Relaxed structures from a DFT study of the gas-phase ligand exchange Ni(CH2CHCH2)2 + Si2H6 → NiH(CH2CHCH2) + CH2CHCH2SiH2SiH3

They can include metastable forms and fragments. Learned potentials proposed many of the starting structures.

The products' complex (6 C, 16 H, 1 Ni and 2 Si atoms, singlet), relaxed in ωB97X-D3(BJ):
25
pbc="F F F"
Ni -0.857 -0.457 0.388
C -2.486 -0.018 -0.659
H -3.291 -0.696 -0.951
H -2.037 0.538 -1.492
C -2.55 0.608 0.624
H -3.26 0.213 1.361
C -1.49 1.394 1.072
H -0.876 1.962 0.364
H -1.442 1.713 2.115
C 1.837 2.492 -0.018
H 1.745 2.68 1.058
H 1.572 3.31 -0.694
C 2.268 1.315 -0.483
H 2.346 1.178 -1.57
C 2.614 0.118 0.35
H 2.714 0.391 1.413
H 3.57 -0.321 0.016
Si -1.166 -2.343 -0.791
H -1.24 -2.138 -2.264
H -2.455 -2.959 -0.35
H -0.153 -3.422 -0.583
Si 1.283 -1.217 0.145
H 0.316 -0.36 1.298
H 1.647 -2.406 0.952
H 1.391 -1.574 -1.303
